Relaxed structures from a DFT study of Ta on W's site beside O on Se's site in free-standing monolayer 2H-WSe2

They can include metastable forms and reference structures, such as a clean host or a free molecule. Learned potentials proposed many of the starting structures, and made any amorphous part.

A slab (OSe71TaW35, charge +2, net moment 1 μB), relaxed in r2SCAN+rVV10:
108
Lattice="19.7951 0 0 -9.8975 17.143 0 0 0 19" pbc="T T F"
Se 0 1.938 7.677
Se 3.306 1.919 7.905
Se 16.489 1.919 7.908
Se -1.667 4.772 7.898
Se 1.666 4.773 7.896
Se 0 7.635 7.933
Se -8.236 16.163 7.943
Se 8.234 16.163 7.943
Se 6.599 1.909 7.967
Se 9.899 1.91 7.983
Se 13.196 1.908 7.97
Se 4.961 4.768 7.955
Se 8.252 4.763 7.981
Se 11.544 4.763 7.982
Se 14.835 4.768 7.958
Se -3.305 7.621 7.957
Se 3.304 7.621 7.956
Se 6.601 7.618 7.976
Se 9.898 7.618 7.992
Se 13.195 7.617 7.978
Se -4.949 10.471 7.982
Se -1.65 10.48 7.963
Se 1.65 10.481 7.963
Se 4.95 10.471 7.982
Se 8.251 10.471 7.986
Se 11.545 10.471 7.986
Se -6.577 13.312 7.952
Se -3.295 13.333 7.974
Se 0.001 13.336 7.973
Se 3.295 13.334 7.975
Se 6.576 13.312 7.953
Se 9.897 13.34 7.983
Se -4.934 16.19 7.951
Se -1.643 16.193 7.969
Se 1.644 16.193 7.97
Se 4.934 16.191 7.954
W -1.571 2.825 9.496
W 1.573 2.827 9.494
W 3.298 0.02 9.589
W 6.601 0 9.631
W 9.898 0 9.644
W 13.194 0 9.633
W 16.499 0.02 9.591
Ta -0.002 0.188 9.562
W 4.922 2.862 9.613
W 8.239 2.858 9.646
W 11.556 2.858 9.648
W 14.872 2.863 9.616
W -3.287 5.702 9.608
W 0 5.704 9.568
W 3.288 5.7 9.606
W 6.597 5.714 9.642
W 13.198 5.713 9.644
W -1.648 8.565 9.62
W 1.648 8.566 9.619
W 4.945 8.559 9.641
W 14.851 8.559 9.642
W -3.291 11.425 9.64
W 0 11.425 9.635
W 3.291 11.425 9.64
W 6.602 11.432 9.647
W 13.192 11.432 9.647
W -8.195 14.258 9.629
W -4.957 14.291 9.632
W -1.648 14.291 9.64
W 1.648 14.291 9.641
W 4.957 14.291 9.634
W 8.195 14.258 9.63
W 9.898 5.711 9.655
W 8.239 8.568 9.654
W 11.556 8.569 9.655
W 9.898 11.439 9.651
O 0.003 1.953 10.538
Se 3.194 1.928 11.239
Se 16.602 1.928 11.241
Se -1.603 4.688 11.228
Se 1.605 4.688 11.227
Se -8.262 16.23 11.249
Se 6.565 1.908 11.296
Se 9.897 1.907 11.312
Se 13.229 1.908 11.299
Se 4.923 4.753 11.289
Se 8.239 4.758 11.317
Se 11.555 4.759 11.319
Se 14.872 4.754 11.292
Se -3.28 7.594 11.293
Se 0.001 7.584 11.269
Se 3.28 7.593 11.291
Se 6.586 7.611 11.318
Se 9.898 7.618 11.32
Se 13.208 7.612 11.319
Se -4.941 10.469 11.306
Se -1.644 10.462 11.301
Se 1.644 10.462 11.302
Se 4.942 10.468 11.306
Se 8.247 10.478 11.318
Se 11.548 10.479 11.319
Se -6.58 13.333 11.322
Se -3.301 13.338 11.302
Se 0 13.331 11.305
Se 3.301 13.337 11.303
Se 6.58 13.333 11.323
Se 9.898 13.364 11.29
Se -4.967 16.213 11.283
Se -1.655 16.195 11.309
Se 1.654 16.195 11.311
Se 4.968 16.213 11.286
Se 8.263 16.229 11.251

A slab (OSe71TaW35, charge +1, net moment 2 μB), relaxed in r2SCAN+rVV10:
108
Lattice="19.7951 0 0 -9.8975 17.143 0 0 0 19" pbc="T T F"
Se 0.001 1.941 7.679
Se 3.3 1.92 7.911
Se 16.493 1.922 7.912
Se -1.669 4.773 7.902
Se 1.668 4.777 7.899
Se 0.001 7.634 7.937
Se -8.234 16.167 7.938
Se 8.233 16.165 7.935
Se 6.599 1.911 7.972
Se 9.899 1.908 7.985
Se 13.195 1.91 7.971
Se 4.96 4.765 7.96
Se 8.249 4.764 7.986
Se 11.545 4.765 7.985
Se 14.837 4.766 7.961
Se -3.303 7.623 7.96
Se 3.302 7.622 7.961
Se 6.602 7.62 7.981
Se 9.898 7.616 7.995
Se 13.192 7.619 7.983
Se -4.948 10.469 7.984
Se -1.652 10.482 7.968
Se 1.652 10.483 7.967
Se 4.95 10.47 7.983
Se 8.247 10.471 7.988
Se 11.548 10.472 7.987
Se -6.582 13.315 7.959
Se -3.294 13.336 7.977
Se 0.001 13.334 7.975
Se 3.294 13.335 7.977
Se 6.582 13.316 7.959
Se 9.898 13.33 7.983
Se -4.934 16.188 7.953
Se -1.646 16.194 7.973
Se 1.646 16.195 7.973
Se 4.937 16.189 7.953
W -1.562 2.827 9.5
W 1.567 2.834 9.498
W 3.302 0.019 9.59
W 6.595 0.004 9.633
W 9.897 -0.001 9.645
W 13.202 0.002 9.633
W 16.498 0.022 9.589
Ta -0.006 0.172 9.553
W 4.918 2.858 9.616
W 8.243 2.858 9.648
W 11.554 2.861 9.648
W 14.871 2.858 9.616
W -3.29 5.706 9.611
W -0.001 5.701 9.57
W 3.291 5.701 9.61
W 6.593 5.716 9.645
W 13.202 5.714 9.646
W -1.645 8.566 9.622
W 1.645 8.569 9.622
W 4.944 8.559 9.644
W 14.851 8.558 9.644
W -6.597 11.431 9.648
W -3.296 11.43 9.642
W 0 11.424 9.637
W 3.297 11.427 9.642
W 6.597 11.433 9.648
W -8.21 14.267 9.629
W -4.956 14.289 9.633
W -1.645 14.291 9.641
W 1.647 14.293 9.641
W 4.954 14.29 9.633
W 8.212 14.264 9.628
W 9.897 5.708 9.657
W 8.244 8.569 9.656
W 11.551 8.572 9.657
W 9.897 11.428 9.651
O 0.003 1.946 10.536
Se 3.189 1.925 11.239
Se 16.604 1.927 11.239
Se -1.607 4.689 11.23
Se 1.606 4.691 11.231
Se 6.566 1.91 11.297
Se 9.899 1.904 11.312
Se 13.228 1.908 11.298
Se 4.924 4.751 11.291
Se 8.237 4.759 11.318
Se 11.557 4.76 11.319
Se 14.873 4.751 11.291
Se -3.279 7.597 11.295
Se 0.001 7.582 11.271
Se 3.278 7.594 11.292
Se 6.589 7.614 11.319
Se 9.898 7.616 11.321
Se 13.206 7.613 11.318
Se -4.941 10.468 11.308
Se -1.647 10.464 11.301
Se 1.647 10.466 11.302
Se 4.943 10.468 11.308
Se 8.244 10.479 11.318
Se 11.551 10.48 11.319
Se -6.587 13.337 11.317
Se -3.3 13.341 11.303
Se 0.001 13.33 11.306
Se 3.3 13.34 11.303
Se 6.587 13.339 11.317
Se 9.898 13.355 11.291
Se -8.264 16.236 11.251
Se -4.968 16.211 11.285
Se -1.658 16.196 11.308
Se 1.658 16.197 11.308
Se 4.972 16.211 11.284
Se 8.264 16.234 11.253

A slab (OSe71TaW35, charge +1), relaxed in r2SCAN+rVV10:
108
Lattice="19.7951 0 0 -9.8975 17.143 0 0 0 19" pbc="T T F"
Se 0 1.936 7.679
Se 3.309 1.921 7.91
Se 16.486 1.921 7.909
Se -1.664 4.769 7.905
Se 1.665 4.769 7.905
Se 0 7.637 7.937
Se -8.237 16.163 7.942
Se 8.237 16.163 7.942
Se 6.598 1.908 7.971
Se 9.898 1.912 7.984
Se 13.198 1.908 7.971
Se 4.961 4.771 7.958
Se 8.253 4.762 7.983
Se 11.542 4.762 7.983
Se 14.835 4.771 7.958
Se -3.305 7.62 7.96
Se 3.305 7.619 7.96
Se 6.599 7.616 7.98
Se 9.898 7.619 7.993
Se 13.197 7.616 7.98
Se -4.949 10.473 7.984
Se -1.648 10.479 7.965
Se 1.648 10.479 7.965
Se 4.949 10.473 7.984
Se 8.251 10.47 7.987
Se 11.544 10.47 7.987
Se -6.575 13.311 7.952
Se -3.296 13.333 7.975
Se 0 13.338 7.974
Se 3.297 13.333 7.975
Se 6.576 13.312 7.952
Se 9.898 13.343 7.984
Se -4.934 16.193 7.955
Se -1.641 16.192 7.969
Se 1.641 16.192 7.969
Se 4.934 16.193 7.955
W -1.573 2.819 9.498
W 1.573 2.819 9.498
W 3.292 0.021 9.589
W 6.605 -0.002 9.632
W 9.898 0.002 9.643
W 13.19 -0.002 9.632
W 16.503 0.021 9.589
Ta 0 0.189 9.561
W 4.924 2.869 9.616
W 8.238 2.858 9.646
W 11.558 2.858 9.646
W 14.871 2.869 9.616
W -3.286 5.699 9.609
W 0 5.708 9.573
W 3.287 5.699 9.609
W 6.599 5.711 9.643
W 13.197 5.711 9.643
W -4.944 8.562 9.642
W -1.649 8.565 9.621
W 1.649 8.565 9.621
W 4.944 8.562 9.642
W -3.289 11.425 9.64
W 0 11.428 9.635
W 3.29 11.425 9.64
W 6.605 11.433 9.646
W 9.898 11.441 9.65
W 13.191 11.433 9.646
W -8.192 14.259 9.628
W -4.957 14.292 9.632
W -1.65 14.291 9.639
W 1.651 14.291 9.639
W 4.958 14.292 9.632
W 8.192 14.259 9.628
W 9.898 5.713 9.655
W 8.239 8.568 9.654
W 11.557 8.568 9.654
O 0 1.954 10.544
Se 3.2 1.927 11.239
Se 16.596 1.928 11.239
Se -1.602 4.685 11.227
Se 1.603 4.685 11.227
Se -8.265 16.231 11.249
Se 8.265 16.231 11.249
Se 6.565 1.907 11.295
Se 9.898 1.908 11.309
Se 13.23 1.907 11.295
Se 4.925 4.757 11.291
Se 8.242 4.757 11.317
Se 11.554 4.757 11.317
Se 14.871 4.757 11.291
Se -3.281 7.593 11.292
Se 0 7.588 11.272
Se 3.282 7.593 11.292
Se 6.586 7.611 11.316
Se 9.898 7.619 11.318
Se 13.21 7.611 11.316
Se -4.942 10.472 11.304
Se -1.643 10.462 11.301
Se 1.643 10.462 11.301
Se 4.942 10.472 11.304
Se 8.249 10.478 11.316
Se 11.547 10.478 11.316
Se -6.579 13.333 11.321
Se -3.302 13.338 11.3
Se 0 13.334 11.303
Se 3.303 13.338 11.3
Se 6.579 13.333 11.321
Se 9.898 13.367 11.286
Se -4.967 16.215 11.28
Se -1.652 16.194 11.308
Se 1.652 16.194 11.308
Se 4.968 16.215 11.28

A slab (OSe71TaW35, net moment 1 μB), relaxed in r2SCAN+rVV10:
108
Lattice="19.7951 0 0 -9.8975 17.143 0 0 0 19" pbc="T T F"
Se 0 1.941 7.681
Se 3.305 1.921 7.913
Se 16.491 1.921 7.913
Se -1.666 4.771 7.905
Se 1.667 4.772 7.905
Se 0 7.635 7.94
Se -8.236 16.166 7.936
Se 8.236 16.167 7.936
Se 6.598 1.91 7.972
Se 9.898 1.91 7.986
Se 13.198 1.91 7.973
Se 4.959 4.769 7.961
Se 8.251 4.763 7.986
Se 11.544 4.763 7.986
Se 14.836 4.769 7.961
Se -3.303 7.621 7.963
Se 3.304 7.621 7.963
Se 6.6 7.619 7.984
Se 9.898 7.618 7.995
Se 13.195 7.619 7.984
Se -4.948 10.472 7.984
Se -1.65 10.481 7.97
Se 1.65 10.481 7.97
Se 4.949 10.472 7.984
Se 8.248 10.471 7.988
Se 11.547 10.471 7.988
Se -6.581 13.316 7.96
Se -3.296 13.334 7.978
Se 0 13.337 7.977
Se 3.296 13.334 7.978
Se 6.582 13.316 7.96
Se 9.898 13.333 7.985
Se -4.936 16.191 7.955
Se -1.644 16.193 7.974
Se 1.644 16.194 7.974
Se 4.936 16.191 7.955
W -1.566 2.825 9.501
W 1.567 2.825 9.501
W 3.296 0.021 9.589
W 6.598 0.001 9.632
W 9.898 0.002 9.645
W 13.197 0.001 9.633
W 16.5 0.021 9.59
Ta 0.001 0.173 9.554
W 4.923 2.864 9.617
W 8.24 2.858 9.647
W 11.555 2.858 9.648
W 14.873 2.864 9.617
W -3.289 5.702 9.612
W 0 5.704 9.572
W 3.289 5.702 9.612
W 6.595 5.713 9.645
W 13.2 5.713 9.645
W -4.943 8.563 9.644
W -1.647 8.566 9.623
W 1.647 8.566 9.623
W 4.943 8.563 9.644
W -6.599 11.432 9.648
W -3.294 11.428 9.642
W 0 11.427 9.638
W 3.295 11.428 9.642
W 6.599 11.432 9.648
W -8.208 14.267 9.628
W -4.955 14.292 9.633
W -1.649 14.291 9.641
W 1.649 14.291 9.641
W 4.956 14.292 9.633
W 8.208 14.268 9.628
W 9.898 5.712 9.656
W 8.243 8.57 9.656
W 11.553 8.57 9.656
W 9.898 11.43 9.651
O 0 1.949 10.539
Se 3.196 1.925 11.238
Se 16.6 1.926 11.239
Se -1.605 4.687 11.23
Se 1.605 4.687 11.23
Se 6.566 1.908 11.295
Se 9.898 1.907 11.31
Se 13.23 1.908 11.295
Se 4.924 4.754 11.291
Se 8.24 4.758 11.316
Se 11.555 4.758 11.316
Se 14.871 4.754 11.291
Se -3.28 7.595 11.293
Se 0 7.585 11.271
Se 3.281 7.595 11.293
Se 6.588 7.613 11.316
Se 9.898 7.618 11.319
Se 13.208 7.613 11.316
Se -4.942 10.471 11.307
Se -1.645 10.464 11.3
Se 1.645 10.464 11.3
Se 4.942 10.471 11.307
Se 8.246 10.479 11.317
Se 11.549 10.479 11.317
Se -6.586 13.338 11.316
Se -3.302 13.34 11.302
Se 0 13.333 11.304
Se 3.302 13.34 11.302
Se 6.587 13.338 11.316
Se 9.898 13.359 11.288
Se -8.266 16.236 11.253
Se -4.97 16.214 11.282
Se -1.655 16.196 11.307
Se 1.655 16.196 11.307
Se 4.971 16.214 11.282
Se 8.266 16.237 11.253

A slab (OSe71TaW35, charge +1), relaxed in HSE06:
108
Lattice="19.7233 0 0 -9.8616 17.0809 0 0 0 19" pbc="T T F"
Se 0 1.933 7.682
Se 3.298 1.917 7.907
Se 16.425 1.917 7.906
Se -1.66 4.755 7.899
Se 1.66 4.754 7.9
Se 0 7.61 7.93
Se -6.543 13.26 7.941
Se 6.543 13.26 7.94
Se 6.575 1.903 7.967
Se 9.861 1.906 7.978
Se 13.148 1.904 7.966
Se 8.223 4.746 7.975
Se 11.5 4.746 7.975
Se 4.944 4.754 7.952
Se 14.779 4.755 7.951
Se -3.292 7.593 7.952
Se 3.292 7.593 7.952
Se 6.575 7.589 7.972
Se 9.862 7.591 7.986
Se 13.148 7.59 7.971
Se -4.93 10.434 7.978
Se -1.642 10.443 7.957
Se 1.643 10.443 7.958
Se 4.93 10.433 7.978
Se 8.221 10.434 7.98
Se 11.503 10.434 7.98
Se -3.282 13.287 7.971
Se 0 13.29 7.968
Se 3.282 13.287 7.971
Se 9.862 13.301 7.988
Se -8.2 16.104 7.952
Se -4.914 16.137 7.954
Se -1.635 16.136 7.964
Se 1.634 16.136 7.964
Se 4.914 16.137 7.953
Se 8.201 16.104 7.952
W -1.573 2.815 9.494
W 1.573 2.815 9.495
W 3.289 0.029 9.587
W 6.583 0 9.625
W 9.862 0.003 9.635
W 13.14 0 9.624
W 16.434 0.03 9.586
Ta 0 0.206 9.569
W 4.907 2.86 9.609
W 8.21 2.851 9.637
W 11.513 2.851 9.636
W 14.816 2.86 9.607
W -3.278 5.682 9.599
W 0 5.689 9.563
W 3.278 5.682 9.6
W 6.575 5.693 9.633
W 9.861 5.691 9.643
W 13.148 5.693 9.632
W -1.642 8.536 9.61
W 1.643 8.536 9.61
W 4.927 8.528 9.632
W 8.208 8.539 9.643
W 11.515 8.539 9.643
W 14.797 8.529 9.631
W -6.58 11.394 9.636
W -3.276 11.384 9.63
W 0 11.385 9.625
W 3.277 11.384 9.63
W 6.58 11.394 9.637
W 9.862 11.395 9.641
W -8.14 14.196 9.623
W -4.94 14.238 9.624
W -1.641 14.243 9.63
W 1.642 14.243 9.63
W 4.94 14.238 9.624
W 8.14 14.195 9.623
O -0.001 1.954 10.537
Se 3.193 1.928 11.233
Se 16.53 1.928 11.232
Se -1.6 4.677 11.216
Se 1.6 4.676 11.216
Se -8.223 16.161 11.238
Se 8.223 16.161 11.237
Se 6.545 1.904 11.283
Se 9.862 1.903 11.296
Se 13.179 1.904 11.282
Se 4.909 4.743 11.279
Se 8.212 4.743 11.303
Se 11.512 4.743 11.303
Se 14.814 4.743 11.278
Se -3.269 7.568 11.277
Se 0 7.563 11.257
Se 3.269 7.568 11.278
Se 6.563 7.584 11.303
Se 9.862 7.591 11.302
Se 13.161 7.584 11.302
Se -4.923 10.431 11.289
Se -1.637 10.425 11.287
Se 1.637 10.425 11.287
Se 4.923 10.431 11.289
Se 8.217 10.439 11.302
Se 11.506 10.439 11.302
Se -6.544 13.277 11.318
Se -3.286 13.29 11.287
Se 0 13.285 11.29
Se 3.286 13.29 11.287
Se 6.544 13.278 11.317
Se 9.862 13.319 11.268
Se -1.644 16.137 11.297
Se 1.644 16.137 11.297
Se -4.943 16.156 11.271
Se 4.943 16.157 11.27

A slab (OSe71TaW35, net moment 1 μB), relaxed in HSE06:
108
Lattice="19.7233 0 0 -9.8616 17.0809 0 0 0 19" pbc="T T F"
Se 0 1.939 7.688
Se 3.292 1.915 7.914
Se 16.431 1.915 7.915
Se -1.661 4.755 7.906
Se 1.661 4.755 7.905
Se 0 7.608 7.939
Se -8.203 16.108 7.943
Se 8.203 16.108 7.943
Se 6.575 1.903 7.972
Se 9.862 1.904 7.984
Se 13.149 1.903 7.972
Se 8.221 4.746 7.984
Se 11.502 4.746 7.984
Se 4.942 4.752 7.96
Se 14.782 4.752 7.96
Se -3.291 7.594 7.961
Se 3.291 7.594 7.961
Se 6.577 7.592 7.982
Se 9.862 7.591 7.992
Se 13.147 7.592 7.982
Se -4.93 10.433 7.982
Se -1.644 10.444 7.968
Se 1.644 10.444 7.968
Se 4.93 10.434 7.982
Se 8.218 10.434 7.986
Se 11.506 10.434 7.986
Se -6.553 13.266 7.956
Se -3.283 13.287 7.977
Se 0 13.289 7.975
Se 3.283 13.287 7.977
Se 6.553 13.266 7.956
Se 9.862 13.286 7.99
Se -4.918 16.133 7.956
Se -1.638 16.136 7.973
Se 1.638 16.136 7.973
Se 4.918 16.133 7.956
W -1.564 2.819 9.502
W 1.565 2.819 9.502
W 3.289 0.025 9.589
W 6.574 0.002 9.629
W 9.862 0.003 9.64
W 13.149 0.002 9.629
W 16.435 0.025 9.589
Ta 0 0.18 9.561
W 8.211 2.849 9.642
W 11.512 2.849 9.642
W 4.906 2.855 9.613
W 14.817 2.855 9.613
W -3.279 5.682 9.608
W 0 5.684 9.569
W 3.279 5.683 9.607
W 6.572 5.693 9.639
W 9.862 5.692 9.65
W 13.152 5.693 9.639
W -4.925 8.531 9.638
W -1.641 8.535 9.619
W 1.641 8.535 9.619
W 4.925 8.531 9.638
W 8.213 8.54 9.65
W 11.51 8.54 9.65
W -6.573 11.39 9.643
W -3.283 11.387 9.637
W 0 11.386 9.633
W 3.283 11.387 9.637
W 6.574 11.39 9.643
W 9.862 11.385 9.646
W -8.168 14.21 9.626
W -4.936 14.239 9.63
W -1.642 14.24 9.637
W 1.642 14.24 9.637
W 4.937 14.239 9.63
W 8.168 14.21 9.626
O 0 1.947 10.535
Se 3.188 1.922 11.234
Se 16.535 1.922 11.234
Se -1.601 4.676 11.224
Se 1.602 4.676 11.224
Se -8.228 16.17 11.248
Se 8.229 16.17 11.248
Se 6.543 1.902 11.288
Se 9.862 1.901 11.302
Se 13.18 1.902 11.288
Se 4.908 4.738 11.284
Se 8.21 4.742 11.307
Se 11.513 4.742 11.307
Se 14.816 4.738 11.284
Se -3.269 7.568 11.284
Se 0 7.558 11.263
Se 3.269 7.568 11.284
Se 6.564 7.586 11.306
Se 9.862 7.59 11.31
Se 13.159 7.586 11.306
Se -4.923 10.432 11.299
Se -1.639 10.427 11.291
Se 1.64 10.427 11.291
Se 4.923 10.432 11.299
Se 8.215 10.44 11.309
Se 11.508 10.44 11.309
Se -6.557 13.286 11.312
Se -3.288 13.292 11.294
Se 0 13.284 11.297
Se 3.288 13.292 11.294
Se 6.557 13.286 11.312
Se 9.862 13.308 11.277
Se -1.649 16.138 11.299
Se 1.649 16.138 11.299
Se -4.95 16.154 11.276
Se 4.95 16.155 11.276

A slab (OSe71TaW35, charge -1), relaxed in r2SCAN+rVV10:
108
Lattice="19.7951 0 0 -9.8975 17.143 0 0 0 19" pbc="T T F"
Se 0 1.935 7.683
Se 3.297 1.92 7.915
Se 16.499 1.92 7.916
Se -1.664 4.766 7.909
Se 1.664 4.766 7.908
Se 0 7.63 7.943
Se -8.238 16.169 7.905
Se -4.94 16.188 7.947
Se 4.941 16.188 7.948
Se 8.237 16.169 7.906
Se 6.596 1.909 7.967
Se 9.898 1.908 7.982
Se 13.2 1.909 7.968
Se 4.955 4.768 7.96
Se 8.25 4.763 7.984
Se 11.546 4.763 7.985
Se 14.84 4.768 7.961
Se -3.302 7.619 7.965
Se 3.302 7.619 7.965
Se 6.6 7.621 7.984
Se 9.898 7.619 7.991
Se 13.196 7.621 7.985
Se -4.949 10.474 7.98
Se -1.651 10.479 7.971
Se 1.651 10.479 7.971
Se 4.95 10.474 7.98
Se 8.247 10.474 7.986
Se 11.548 10.474 7.986
Se -6.599 13.327 7.968
Se -3.299 13.332 7.973
Se 0 13.334 7.974
Se 3.299 13.332 7.974
Se 6.599 13.327 7.968
Se 9.897 13.323 7.966
Se -1.647 16.192 7.972
Se 1.648 16.192 7.973
Ta 0 0.122 9.527
W -1.553 2.82 9.505
W 1.553 2.82 9.504
W 3.291 0.012 9.581
W 6.591 0.001 9.626
W 9.898 0 9.64
W 13.204 0.001 9.627
W 16.504 0.013 9.582
W 4.924 2.861 9.613
W 8.24 2.856 9.643
W 11.555 2.856 9.643
W 14.872 2.861 9.614
W -3.288 5.7 9.614
W 0 5.699 9.575
W 3.289 5.7 9.613
W 6.592 5.712 9.642
W 13.203 5.712 9.643
W -4.941 8.567 9.643
W -1.646 8.563 9.625
W 1.646 8.563 9.625
W 4.942 8.567 9.643
W -6.595 11.432 9.644
W -3.298 11.428 9.64
W 0 11.427 9.636
W 3.298 11.428 9.64
W 6.595 11.432 9.644
W 9.898 11.432 9.645
W -4.954 14.293 9.628
W -1.65 14.287 9.637
W 1.651 14.287 9.637
W 4.954 14.293 9.628
W 8.254 14.289 9.619
W 11.541 14.289 9.618
W 9.898 5.713 9.652
W 8.246 8.571 9.653
W 11.549 8.571 9.653
O 0 1.937 10.534
Se 3.194 1.916 11.229
Se 16.602 1.916 11.23
Se -1.605 4.682 11.234
Se 1.606 4.682 11.233
Se 6.564 1.905 11.29
Se 9.897 1.904 11.305
Se 13.231 1.905 11.291
Se 4.923 4.75 11.289
Se 8.239 4.757 11.31
Se 11.556 4.757 11.311
Se 14.872 4.75 11.29
Se -3.281 7.594 11.292
Se 0 7.582 11.273
Se 3.282 7.594 11.292
Se 6.589 7.615 11.31
Se 9.898 7.619 11.317
Se 13.206 7.615 11.311
Se -4.944 10.475 11.307
Se -1.647 10.465 11.297
Se 1.647 10.465 11.297
Se 4.944 10.475 11.307
Se 8.246 10.483 11.311
Se 11.549 10.484 11.312
Se -3.307 13.34 11.298
Se 0 13.333 11.301
Se 3.307 13.34 11.298
Se -6.608 13.354 11.295
Se 6.609 13.354 11.296
Se 9.898 13.355 11.293
Se -4.978 16.212 11.276
Se -1.659 16.195 11.298
Se 1.659 16.195 11.299
Se 4.978 16.211 11.277
Se -8.276 16.251 11.259
Se 8.277 16.25 11.259

A slab (OSe71TaW35, charge -1), relaxed in HSE06:
108
Lattice="19.7233 0 0 -9.8616 17.0809 0 0 0 19" pbc="T T F"
Se -0.001 1.931 7.69
Se 3.285 1.912 7.917
Se 16.438 1.913 7.918
Se -1.658 4.749 7.91
Se 1.658 4.749 7.91
Se 0 7.604 7.943
Se -8.207 16.111 7.907
Se -4.921 16.129 7.948
Se 4.921 16.129 7.948
Se 8.205 16.11 7.907
Se 6.573 1.902 7.968
Se 9.862 1.903 7.982
Se 13.151 1.903 7.969
Se 8.22 4.747 7.985
Se 11.504 4.747 7.985
Se 4.938 4.75 7.96
Se 14.786 4.751 7.961
Se -3.29 7.592 7.965
Se 3.29 7.592 7.965
Se 6.576 7.593 7.985
Se 9.862 7.592 7.991
Se 13.148 7.594 7.985
Se -4.932 10.436 7.981
Se -1.645 10.442 7.971
Se 1.645 10.442 7.971
Se 4.932 10.436 7.98
Se 8.218 10.435 7.987
Se 11.506 10.436 7.987
Se -6.575 13.279 7.968
Se -3.287 13.284 7.973
Se 0 13.286 7.975
Se 3.288 13.284 7.974
Se 6.576 13.279 7.969
Se 9.862 13.275 7.967
Se -1.64 16.133 7.972
Se 1.641 16.134 7.973
Ta -0.001 0.121 9.529
W -1.551 2.813 9.504
W 1.55 2.811 9.504
W 3.282 0.012 9.579
W 6.568 0.001 9.623
W 9.862 0.001 9.636
W 13.156 0.001 9.624
W 16.44 0.013 9.581
W 8.211 2.847 9.639
W 11.513 2.847 9.64
W 4.907 2.852 9.61
W 14.817 2.853 9.611
W -3.277 5.68 9.61
W 0 5.68 9.572
W 3.278 5.68 9.609
W 6.568 5.692 9.639
W 9.861 5.693 9.649
W 13.155 5.693 9.639
W -4.923 8.536 9.639
W -1.639 8.534 9.621
W 1.64 8.534 9.621
W 4.924 8.536 9.639
W 8.216 8.54 9.649
W 11.508 8.54 9.649
W -6.571 11.391 9.641
W -3.286 11.387 9.636
W 0 11.386 9.633
W 3.286 11.386 9.636
W 6.571 11.39 9.641
W 9.862 11.39 9.641
W -4.936 14.241 9.625
W -1.644 14.236 9.634
W 1.644 14.236 9.634
W 4.936 14.241 9.625
W 8.225 14.235 9.616
W 11.498 14.235 9.616
O -0.001 1.931 10.527
Se 3.185 1.91 11.223
Se 16.537 1.91 11.224
Se -1.6 4.669 11.227
Se 1.602 4.668 11.226
Se 6.541 1.899 11.283
Se 9.862 1.898 11.297
Se 13.182 1.9 11.284
Se 4.906 4.733 11.282
Se 8.209 4.741 11.303
Se 11.514 4.741 11.303
Se 14.817 4.734 11.283
Se -3.269 7.567 11.284
Se 0.001 7.556 11.265
Se 3.27 7.567 11.284
Se 6.564 7.587 11.303
Se 9.862 7.592 11.31
Se 13.159 7.588 11.303
Se -4.926 10.437 11.299
Se -1.641 10.428 11.29
Se 1.641 10.428 11.29
Se 4.926 10.437 11.299
Se 8.216 10.445 11.304
Se 11.508 10.446 11.304
Se -6.584 13.306 11.288
Se -3.295 13.292 11.291
Se 0 13.285 11.293
Se 3.295 13.292 11.291
Se 6.585 13.305 11.289
Se 9.862 13.306 11.286
Se -1.652 16.136 11.291
Se 1.653 16.137 11.291
Se -8.241 16.188 11.255
Se -4.959 16.152 11.27
Se 4.959 16.152 11.271
Se 8.241 16.187 11.255
